Relaxed structures: I4/mmm SrGa4(101) on P63/mmc Ta2AlC(0001)

4 cells of SrGa4(101) on 12 of Ta2AlC(0001), with [11-1] along [11-20]; the film is strained by −0.4% and −3.2% in the plane and +2.2% along its normal. The learned potential PET-MAD placed the film on the substrate, for up to three pairs of terminations. DFT then relaxed up to 6 Å on each side of the interface, with the rest of the substrate held and the rest of the film rigid, and the same atoms of each slab alone.

The interface (24 Al, 24 C, 48 Ga, 12 Sr and 48 Ta atoms), relaxed in r2SCAN+rVV10:
156
Lattice="-6.1357 0 0 0 -15.941 0 0 0 38.4" pbc="T T F"
Al -3.068 -14.175 6.766
Al 0 -14.175 6.766
Al -4.601 -11.518 6.766
Al -1.534 -11.518 6.766
Al -3.068 -8.861 6.766
Al 0 -8.861 6.766
Al -4.601 -6.205 6.766
Al -1.534 -6.205 6.766
Al -3.068 -3.548 6.766
Al 0 -3.548 6.766
Al -4.601 -0.891 6.766
Al -1.534 -0.891 6.766
Ta -4.603 -15.054 8.991
Ta -1.535 -15.054 8.991
Ta -3.069 -12.398 8.991
Ta -0.002 -12.398 8.991
Ta -4.603 -9.741 8.991
Ta -1.535 -9.741 8.991
Ta -3.069 -7.084 8.991
Ta -0.002 -7.084 8.991
Ta -4.603 -4.427 8.991
Ta -1.535 -4.427 8.991
Ta -3.069 -1.77 8.991
Ta -0.002 -1.77 8.991
C -4.601 -13.284 10.243
C -1.533 -13.284 10.243
C -6.135 -10.627 10.243
C -3.067 -10.627 10.243
C -4.601 -7.971 10.243
C -1.533 -7.971 10.243
C -6.135 -5.314 10.243
C -3.067 -5.314 10.243
C -4.601 -2.657 10.243
C -1.533 -2.657 10.243
C -6.135 0 10.243
C -3.067 0 10.243
Ta -3.068 -14.17 11.511
Ta 0 -14.17 11.511
Ta -4.602 -11.513 11.511
Ta -1.534 -11.513 11.511
Ta -3.068 -8.856 11.511
Ta 0 -8.856 11.511
Ta -4.602 -6.199 11.511
Ta -1.534 -6.199 11.511
Ta -3.068 -3.542 11.511
Ta 0 -3.542 11.511
Ta -4.602 -0.886 11.511
Ta -1.534 -0.886 11.511
Al -4.602 -15.055 13.73
Al -1.534 -15.055 13.73
Al -3.068 -12.399 13.73
Al 0 -12.399 13.73
Al -4.602 -9.742 13.73
Al -1.534 -9.742 13.73
Al -3.068 -7.085 13.73
Al 0 -7.085 13.73
Al -4.602 -4.428 13.73
Al -1.534 -4.428 13.73
Al -3.068 -1.771 13.73
Al 0 -1.771 13.73
Ta -3.08 -14.153 15.944
Ta -0.005 -14.158 15.94
Ta -4.576 -0.882 15.946
Ta -1.506 -0.892 15.938
Ta -4.631 -11.498 15.956
Ta -1.562 -11.497 15.966
Ta -3.089 -8.841 15.973
Ta -0.019 -8.845 15.969
Ta -4.598 -6.187 15.972
Ta -1.542 -6.183 15.967
Ta -6.112 -3.539 15.967
Ta -3.05 -3.545 15.964
C -3.054 -15.897 17.197
C -4.64 -13.265 17.196
C -1.571 -13.273 17.218
C -3.108 -10.624 17.227
C -0.037 -10.616 17.233
C -1.555 -7.981 17.213
C -3.051 -5.323 17.247
C -0.002 -5.295 17.235
C -4.572 -2.651 17.245
C -1.495 -2.658 17.223
C -6.077 -0.011 17.172
C -4.618 -7.957 17.251
Ta -1.454 -15.084 18.371
Ta -3.132 -12.421 18.442
Ta -0.047 -7.067 18.425
Ta -3.009 -1.709 18.401
Ta -4.59 -15.016 18.467
Ta -0.061 -12.394 18.46
Ta -4.638 -9.736 18.466
Ta -1.595 -9.747 18.505
Ta -3.051 -7.103 18.511
Ta -4.569 -4.457 18.478
Ta -1.527 -4.385 18.494
Ta -6.093 -1.739 18.481
Ga -2.696 -14.246 20.487
Ga -3.345 -3.188 20.527
Ga -5.95 -10.648 20.564
Ga -4.779 -6.452 20.554
Ga -5.997 -3.646 20.611
Ga -4.508 -0.76 20.585
Ga -2.098 -11.607 20.682
Ga -0.883 -8.178 20.679
Sr -1.29 -1.123 21.748
Sr -5.462 -13.484 21.788
Sr -3.665 -9.171 21.933
Sr -2.107 -5.525 21.933
Ga -2.419 -14.44 23
Ga -0.597 -10.519 22.973
Ga -5.205 -6.429 23.046
Ga -3.783 -2.674 22.985
Ga -4.38 -0.198 23.238
Ga -5.875 -3.965 23.257
Ga -2.683 -11.984 23.36
Ga -1.065 -8.056 23.374
Ga -0.297 -15.213 24.377
Ga -4.748 -11.2 24.451
Ga -3.204 -7.215 24.483
Ga -1.749 -3.233 24.476
Ga -0.684 -12.705 24.915
Ga -3.821 -4.743 24.916
Ga -2.36 -0.77 24.92
Ga -5.259 -8.735 24.957
Sr -3.755 -13.895 25.988
Sr -2.221 -9.91 25.988
Sr -0.688 -5.924 25.988
Sr -5.289 -1.939 25.988
Ga -0.638 -15.073 27.005
Ga -5.24 -11.087 27.005
Ga -3.706 -7.102 27.005
Ga -2.172 -3.117 27.005
Ga -1.107 -12.62 27.578
Ga -5.709 -8.634 27.578
Ga -4.175 -4.649 27.578
Ga -2.641 -0.664 27.578
Ga -4.778 -15.769 28.517
Ga -3.244 -11.784 28.517
Ga -1.71 -7.798 28.517
Ga -0.176 -3.813 28.517
Ga -5.265 -13.308 29.1
Ga -3.731 -9.323 29.1
Ga -2.197 -5.338 29.1
Ga -0.663 -1.353 29.1
Sr -2.265 -14.451 30.264
Sr -0.731 -10.466 30.264
Sr -5.333 -6.481 30.264
Sr -3.799 -2.496 30.264
Ga -5.266 -15.626 31.175
Ga -3.732 -11.641 31.175
Ga -2.198 -7.656 31.175
Ga -0.664 -3.671 31.175
Ga -5.644 -13.196 31.692
Ga -4.11 -9.211 31.692
Ga -2.576 -5.225 31.692
Ga -1.042 -1.24 31.692

The strained slab of I4/mmm SrGa4(101) alone (48 Ga and 12 Sr atoms), relaxed in r2SCAN+rVV10:
60
Lattice="-6.1357 0 0 0 -15.941 0 0 0 25.6" pbc="T T F"
Ga -1.953 -14.476 7.197
Ga -0.408 -10.493 7.189
Ga -5.008 -6.512 7.185
Ga -3.492 -2.521 7.199
Ga -2.302 -12.055 7.458
Ga -0.766 -8.074 7.463
Ga -5.378 -4.094 7.46
Ga -3.844 -0.101 7.454
Sr -3.731 -9.271 8.549
Sr -5.268 -13.256 8.551
Sr -2.201 -5.286 8.551
Sr -0.669 -1.301 8.553
Ga -2.17 -14.447 9.784
Ga -0.638 -10.461 9.776
Ga -5.241 -6.477 9.773
Ga -3.705 -2.493 9.784
Ga -2.657 -11.981 10.175
Ga -1.125 -7.996 10.178
Ga -5.726 -4.013 10.176
Ga -4.191 -0.027 10.173
Ga -0.172 -15.157 11.197
Ga -4.776 -11.171 11.195
Ga -3.244 -7.185 11.195
Ga -1.706 -3.2 11.198
Ga -0.661 -12.693 11.746
Ga -5.263 -8.708 11.746
Ga -3.728 -4.722 11.747
Ga -2.194 -0.736 11.747
Sr -3.722 -13.854 12.788
Sr -2.188 -9.869 12.788
Sr -0.654 -5.884 12.788
Sr -5.256 -1.899 12.788
Ga -0.605 -15.032 13.805
Ga -5.207 -11.047 13.805
Ga -3.673 -7.061 13.805
Ga -2.139 -3.076 13.805
Ga -1.074 -12.579 14.378
Ga -5.676 -8.594 14.378
Ga -4.142 -4.608 14.378
Ga -2.608 -0.623 14.378
Ga -4.745 -15.728 15.317
Ga -3.211 -11.743 15.317
Ga -1.677 -7.758 15.317
Ga -0.143 -3.773 15.317
Ga -5.231 -13.268 15.9
Ga -3.697 -9.283 15.9
Ga -2.164 -5.297 15.9
Ga -0.63 -1.312 15.9
Sr -2.232 -14.411 17.063
Sr -0.698 -10.426 17.063
Sr -5.299 -6.44 17.063
Sr -3.766 -2.455 17.063
Ga -5.233 -15.586 17.975
Ga -3.699 -11.6 17.975
Ga -2.165 -7.615 17.975
Ga -0.631 -3.63 17.975
Ga -5.61 -13.155 18.492
Ga -4.076 -9.17 18.492
Ga -2.542 -5.185 18.492
Ga -1.009 -1.199 18.492

The interface (24 Al, 24 C, 48 Ga, 12 Sr and 48 Ta atoms), relaxed in r2SCAN+rVV10:
156
Lattice="-6.1357 0 0 0 -15.941 0 0 0 38.4" pbc="T T F"
Al -3.068 -14.175 6.781
Al 0 -14.175 6.781
Al -4.601 -11.518 6.781
Al -1.534 -11.518 6.781
Al -3.068 -8.861 6.781
Al 0 -8.861 6.781
Al -4.601 -6.205 6.781
Al -1.534 -6.205 6.781
Al -3.068 -3.548 6.781
Al 0 -3.548 6.781
Al -4.601 -0.891 6.781
Al -1.534 -0.891 6.781
Ta -4.603 -15.054 9.006
Ta -1.535 -15.054 9.006
Ta -3.069 -12.398 9.006
Ta -0.002 -12.398 9.006
Ta -4.603 -9.741 9.006
Ta -1.535 -9.741 9.006
Ta -3.069 -7.084 9.006
Ta -0.002 -7.084 9.006
Ta -4.603 -4.427 9.006
Ta -1.535 -4.427 9.006
Ta -3.069 -1.77 9.006
Ta -0.002 -1.77 9.006
C -4.601 -13.284 10.258
C -1.533 -13.284 10.258
C -6.135 -10.627 10.258
C -3.067 -10.627 10.258
C -4.601 -7.971 10.258
C -1.533 -7.971 10.258
C -6.135 -5.314 10.258
C -3.067 -5.314 10.258
C -4.601 -2.657 10.258
C -1.533 -2.657 10.258
C -6.135 0 10.258
C -3.067 0 10.258
Ta -3.068 -14.17 11.526
Ta 0 -14.17 11.526
Ta -4.602 -11.513 11.526
Ta -1.534 -11.513 11.526
Ta -3.068 -8.856 11.526
Ta 0 -8.856 11.526
Ta -4.602 -6.199 11.526
Ta -1.534 -6.199 11.526
Ta -3.068 -3.542 11.526
Ta 0 -3.542 11.526
Ta -4.602 -0.886 11.526
Ta -1.534 -0.886 11.526
Al -4.602 -15.055 13.745
Al -1.534 -15.055 13.745
Al -3.068 -12.399 13.745
Al 0 -12.399 13.745
Al -4.602 -9.742 13.745
Al -1.534 -9.742 13.745
Al -3.068 -7.085 13.745
Al 0 -7.085 13.745
Al -4.602 -4.428 13.745
Al -1.534 -4.428 13.745
Al -3.068 -1.771 13.745
Al 0 -1.771 13.745
Ta -3.064 -14.16 15.973
Ta -0.002 -14.175 15.964
Ta -4.584 -11.51 15.958
Ta -1.519 -11.512 15.971
Ta -6.127 -8.852 15.962
Ta -3.05 -8.85 15.957
Ta -4.595 -6.184 15.973
Ta -1.541 -6.191 15.975
Ta -6.129 -3.533 15.978
Ta -3.081 -3.535 15.988
Ta -4.6 -0.889 15.983
Ta -1.548 -0.889 15.977
C -4.591 -13.261 17.204
C -1.546 -13.278 17.225
C -6.128 -10.622 17.242
C -3.021 -10.624 17.214
C -4.587 -7.964 17.202
C -1.535 -7.956 17.226
C -6.123 -5.316 17.213
C -1.538 -2.654 17.24
C -0.006 -0.019 17.231
C -3.064 -15.931 17.269
C -3.083 -5.327 17.261
C -4.611 -2.674 17.256
Ta -4.617 -15.007 18.434
Ta -0.001 -12.415 18.444
Ta -4.548 -9.755 18.395
Ta -1.529 -4.43 18.426
Ta -1.509 -15.03 18.46
Ta -3.072 -12.373 18.518
Ta -1.513 -9.716 18.475
Ta -6.124 -7.084 18.468
Ta -3.087 -7.123 18.494
Ta -4.617 -4.442 18.532
Ta -6.133 -1.75 18.477
Ta -3.088 -1.797 18.506
Ga -3.238 -14.144 20.591
Ga -4.919 -11.424 20.642
Ga -5.12 -8.583 20.6
Ga -0.352 -5.251 20.633
Ga -4.484 -0.626 20.594
Ga -1.463 -11.735 20.672
Ga -1.391 -7.75 20.729
Ga -2.717 -3.716 20.68
Ga -1.776 -1.008 20.653
Ga -4.618 -4.45 22.076
Ga -3.137 -8.494 22.242
Ga -0.035 -0.53 22.339
Ga -3.218 -11.079 22.494
Ga -0.61 -3.067 22.52
Ga -1.826 -14.666 22.575
Ga -5.253 -6.899 22.572
Sr -0.337 -9.864 23.439
Sr -4.949 -13.769 23.474
Sr -2.038 -5.814 23.597
Sr -3.447 -1.836 23.583
Ga -1.837 -12.662 24.48
Ga -3.49 -8.662 24.739
Ga -5.019 -4.646 24.669
Ga -0.436 -0.731 24.805
Ga -2.433 -15.084 25.145
Ga -5.52 -7.127 25.136
Ga -3.871 -11.161 25.175
Ga -0.904 -3.186 25.171
Ga -6.076 -11.963 26.14
Ga -1.474 -7.978 26.14
Ga -3.008 -3.992 26.14
Ga -4.542 -0.007 26.14
Ga -0.394 -14.409 26.714
Ga -1.927 -10.424 26.714
Ga -3.461 -6.439 26.714
Ga -4.995 -2.453 26.714
Sr -3.427 -13.232 27.741
Sr -4.961 -9.247 27.741
Sr -0.359 -5.262 27.741
Sr -1.893 -1.276 27.741
Ga -0.282 -12.044 28.75
Ga -1.816 -8.059 28.75
Ga -3.35 -4.074 28.75
Ga -4.884 -0.088 28.75
Ga -0.77 -14.509 29.314
Ga -2.304 -10.524 29.314
Ga -3.838 -6.538 29.314
Ga -5.372 -2.553 29.314
Ga -2.975 -15.365 30.362
Ga -4.509 -11.379 30.362
Ga -6.043 -7.394 30.362
Ga -1.441 -3.409 30.362
Ga -4.877 -13.8 31.075
Ga -0.276 -9.814 31.075
Ga -1.81 -5.829 31.075
Ga -3.344 -1.844 31.075
Sr -1.745 -12.625 31.655
Sr -3.279 -8.639 31.655
Sr -4.813 -4.654 31.655
Sr -0.212 -0.669 31.655

The strained slab of I4/mmm SrGa4(101) alone (48 Ga and 12 Sr atoms), relaxed in r2SCAN+rVV10:
60
Lattice="-6.1357 0 0 0 -15.941 0 0 0 25.6" pbc="T T F"
Ga -3.448 -13.196 7.277
Ga -4.981 -9.211 7.276
Ga -0.38 -5.225 7.277
Ga -1.914 -1.24 7.277
Ga -3.78 -15.618 7.688
Ga -5.314 -11.633 7.688
Ga -0.712 -7.648 7.688
Ga -2.246 -3.663 7.688
Ga -1.373 -12.473 8.473
Ga -2.907 -8.487 8.472
Ga -4.441 -4.502 8.473
Ga -5.975 -0.517 8.473
Ga -1.848 -14.93 9.303
Ga -3.382 -10.945 9.303
Ga -4.915 -6.96 9.303
Ga -0.314 -2.974 9.303
Sr -4.971 -13.785 10.312
Sr -0.369 -9.8 10.312
Sr -1.903 -5.814 10.312
Sr -3.437 -1.829 10.312
Ga -1.878 -12.624 11.206
Ga -3.412 -8.638 11.206
Ga -4.946 -4.653 11.206
Ga -0.344 -0.668 11.206
Ga -2.328 -15.073 11.905
Ga -3.861 -11.088 11.904
Ga -5.395 -7.102 11.905
Ga -0.794 -3.117 11.905
Ga -4.502 -15.909 12.816
Ga -6.035 -11.924 12.816
Ga -1.434 -7.938 12.816
Ga -2.968 -3.953 12.816
Ga -0.353 -14.37 13.39
Ga -1.887 -10.385 13.39
Ga -3.421 -6.399 13.39
Ga -4.955 -2.414 13.39
Sr -3.386 -13.193 14.418
Sr -4.92 -9.208 14.418
Sr -0.319 -5.222 14.418
Sr -1.852 -1.237 14.418
Ga -0.242 -12.005 15.427
Ga -1.776 -8.02 15.427
Ga -3.309 -4.034 15.427
Ga -4.843 -0.049 15.427
Ga -0.73 -14.47 15.99
Ga -2.264 -10.484 15.99
Ga -3.798 -6.499 15.99
Ga -5.332 -2.514 15.99
Ga -2.935 -15.325 17.038
Ga -4.468 -11.34 17.038
Ga -6.002 -7.355 17.038
Ga -1.401 -3.37 17.038
Ga -4.837 -13.76 17.751
Ga -0.235 -9.775 17.751
Ga -1.769 -5.79 17.751
Ga -3.303 -1.805 17.751
Sr -1.705 -12.585 18.331
Sr -3.239 -8.6 18.331
Sr -4.773 -4.615 18.331
Sr -0.171 -0.63 18.331

The interface (24 Al, 24 C, 48 Ga, 12 Sr and 48 Ta atoms), relaxed in r2SCAN+rVV10:
156
Lattice="-6.1357 0 0 0 -15.941 0 0 0 40.32" pbc="T T F"
Al -3.068 -14.175 7.326
Al 0 -14.175 7.326
Al -4.601 -11.518 7.326
Al -1.534 -11.518 7.326
Al -3.068 -8.861 7.326
Al 0 -8.861 7.326
Al -4.601 -6.205 7.326
Al -1.534 -6.205 7.326
Al -3.068 -3.548 7.326
Al 0 -3.548 7.326
Al -4.601 -0.891 7.326
Al -1.534 -0.891 7.326
Ta -4.603 -15.054 9.552
Ta -1.535 -15.054 9.552
Ta -3.069 -12.398 9.552
Ta -0.002 -12.398 9.552
Ta -4.603 -9.741 9.552
Ta -1.535 -9.741 9.552
Ta -3.069 -7.084 9.552
Ta -0.002 -7.084 9.552
Ta -4.603 -4.427 9.552
Ta -1.535 -4.427 9.552
Ta -3.069 -1.77 9.552
Ta -0.002 -1.77 9.552
C -4.601 -13.284 10.804
C -1.533 -13.284 10.804
C -6.135 -10.627 10.804
C -3.067 -10.627 10.804
C -4.601 -7.971 10.804
C -1.533 -7.971 10.804
C -6.135 -5.314 10.804
C -3.067 -5.314 10.804
C -4.601 -2.657 10.804
C -1.533 -2.657 10.804
C -6.135 0 10.804
C -3.067 0 10.804
Ta -3.068 -14.17 12.072
Ta 0 -14.17 12.072
Ta -4.602 -11.513 12.072
Ta -1.534 -11.513 12.072
Ta -3.068 -8.856 12.072
Ta 0 -8.856 12.072
Ta -4.602 -6.199 12.072
Ta -1.534 -6.199 12.072
Ta -3.068 -3.542 12.072
Ta 0 -3.542 12.072
Ta -4.602 -0.886 12.072
Ta -1.534 -0.886 12.072
Al -4.602 -15.055 14.29
Al -1.534 -15.055 14.29
Al -3.068 -12.399 14.29
Al 0 -12.399 14.29
Al -4.602 -9.742 14.29
Al -1.534 -9.742 14.29
Al -3.068 -7.085 14.29
Al 0 -7.085 14.29
Al -4.602 -4.428 14.29
Al -1.534 -4.428 14.29
Al -3.068 -1.771 14.29
Al 0 -1.771 14.29
Ta -6.127 -14.166 16.543
Ta -3.05 -14.166 16.541
Ta -4.595 -11.525 16.521
Ta -1.524 -11.513 16.534
Ta -3.064 -8.862 16.498
Ta -0.011 -8.864 16.522
Ta -4.614 -6.19 16.512
Ta -1.549 -6.19 16.511
Ta -0.012 -3.551 16.505
Ta -3.081 -3.548 16.518
Ta -4.592 -0.882 16.509
Ta -1.542 -0.879 16.502
C -6.133 -15.934 17.765
C -3.061 -15.938 17.787
C -4.562 -13.32 17.796
C -1.516 -13.293 17.837
C -3.061 -10.637 17.762
C -0.014 -10.629 17.815
C -4.608 -7.956 17.751
C -1.531 -7.973 17.772
C -3.09 -5.314 17.803
C -0.031 -5.308 17.76
C -4.62 -2.676 17.77
C -1.545 -2.665 17.761
Ta -0.014 -1.762 18.911
Ta -6.063 -12.413 19.011
Ta -3.05 -12.392 19.044
Ta -4.592 -9.717 18.955
Ta -6.134 -7.068 19.008
Ta -3.067 -7.115 18.953
Ta -3.085 -1.796 19.005
Ta -4.588 -15.101 19.072
Ta -1.522 -15.108 19.06
Ta -1.582 -9.746 19.056
Ta -4.662 -4.449 19.053
Ta -1.563 -4.432 19.054
Ga -1.316 -11.705 21.127
Ga -0.199 -8.527 21.15
Ga -3.206 -3.584 21.147
Ga -0.725 -5.772 21.246
Ga -3.313 -13.844 21.28
Ga -2.9 -0.384 21.281
Sr -0.15 -2.734 21.944
Sr -4.23 -10.847 22.022
Sr -0.183 -14.572 22.188
Sr -3.863 -6.605 22.195
Ga -0.977 -10.012 22.946
Ga -3.161 -2.097 23.24
Ga -0.689 -5.422 23.949
Ga -3.752 -13.352 24.038
Ga -2.686 -9.16 24.392
Ga -5.28 -1.257 24.434
Ga -1.16 -2.954 24.872
Ga -4.314 -11.015 25.025
Ga -2.619 -6.743 25.027
Ga -5.584 -14.791 25.093
Sr -5.688 -8.121 25.732
Sr -1.126 -12.016 25.781
Sr -4.202 -4.062 25.817
Sr -2.487 -0.079 25.796
Ga -4.09 -13.248 26.833
Ga -1.059 -5.272 26.804
Ga -2.613 -9.229 26.945
Ga -5.659 -1.251 26.957
Ga -0.029 -14.744 27.528
Ga -4.63 -10.759 27.528
Ga -3.097 -6.774 27.528
Ga -1.563 -2.789 27.528
Ga -2.196 -13.9 28.429
Ga -0.662 -9.915 28.429
Ga -5.263 -5.93 28.429
Ga -3.729 -1.945 28.429
Ga -4.176 -15.442 29.13
Ga -2.642 -11.457 29.13
Ga -1.108 -7.472 29.13
Ga -5.71 -3.487 29.13
Sr -5.669 -12.629 30.031
Sr -4.135 -8.643 30.031
Sr -2.601 -4.658 30.031
Sr -1.067 -0.673 30.031
Ga -2.661 -13.761 31.03
Ga -1.127 -9.776 31.03
Ga -5.729 -5.791 31.03
Ga -4.195 -1.805 31.03
Ga -4.667 -15.291 31.867
Ga -3.133 -11.306 31.867
Ga -1.599 -7.321 31.867
Ga -0.065 -3.335 31.867
Ga -0.729 -14.461 32.64
Ga -5.331 -10.476 32.64
Ga -3.797 -6.49 32.64
Ga -2.263 -2.505 32.64
Ga -1.073 -12.046 33.06
Ga -5.675 -8.061 33.06
Ga -4.141 -4.076 33.06
Ga -2.607 -0.091 33.06

The strained slab of I4/mmm SrGa4(101) alone (48 Ga and 12 Sr atoms), relaxed in r2SCAN+rVV10:
60
Lattice="-6.1357 0 0 0 -15.941 0 0 0 25.6" pbc="T T F"
Sr -4.353 -15.449 7.255
Sr -2.818 -11.464 7.256
Sr -1.285 -7.479 7.256
Sr -5.885 -3.494 7.255
Ga -5.802 -12.644 7.885
Ga -4.267 -8.659 7.886
Ga -2.733 -4.673 7.887
Ga -1.2 -0.689 7.883
Ga -1.563 -14.207 8.594
Ga -0.028 -10.221 8.594
Ga -4.629 -6.236 8.594
Ga -3.097 -2.25 8.594
Ga -3.774 -13.373 9.578
Ga -2.239 -9.388 9.579
Ga -0.704 -5.403 9.578
Ga -5.308 -1.418 9.578
Ga -5.78 -14.896 10.19
Ga -4.245 -10.91 10.191
Ga -2.711 -6.925 10.191
Ga -1.178 -2.94 10.19
Sr -1.133 -12.08 11.197
Sr -5.735 -8.094 11.198
Sr -4.203 -4.109 11.198
Sr -2.669 -0.124 11.198
Ga -4.171 -13.251 12.215
Ga -2.637 -9.266 12.215
Ga -1.103 -5.281 12.215
Ga -5.705 -1.295 12.215
Ga -0.02 -14.786 12.8
Ga -4.622 -10.801 12.8
Ga -3.088 -6.816 12.8
Ga -1.554 -2.83 12.8
Ga -2.187 -13.942 13.701
Ga -0.653 -9.957 13.701
Ga -5.255 -5.972 13.701
Ga -3.721 -1.986 13.701
Ga -4.167 -15.484 14.402
Ga -2.634 -11.499 14.402
Ga -1.1 -7.514 14.402
Ga -5.701 -3.528 14.402
Sr -5.66 -12.67 15.303
Sr -4.126 -8.685 15.303
Sr -2.592 -4.7 15.303
Sr -1.058 -0.715 15.303
Ga -2.652 -13.803 16.303
Ga -1.118 -9.818 16.303
Ga -5.72 -5.832 16.303
Ga -4.186 -1.847 16.303
Ga -4.658 -15.333 17.139
Ga -3.124 -11.348 17.139
Ga -1.59 -7.363 17.139
Ga -0.056 -3.377 17.139
Ga -0.721 -14.503 17.912
Ga -5.322 -10.517 17.912
Ga -3.789 -6.532 17.912
Ga -2.255 -2.547 17.912
Ga -1.064 -12.088 18.332
Ga -5.666 -8.103 18.332
Ga -4.132 -4.118 18.332
Ga -2.598 -0.132 18.332
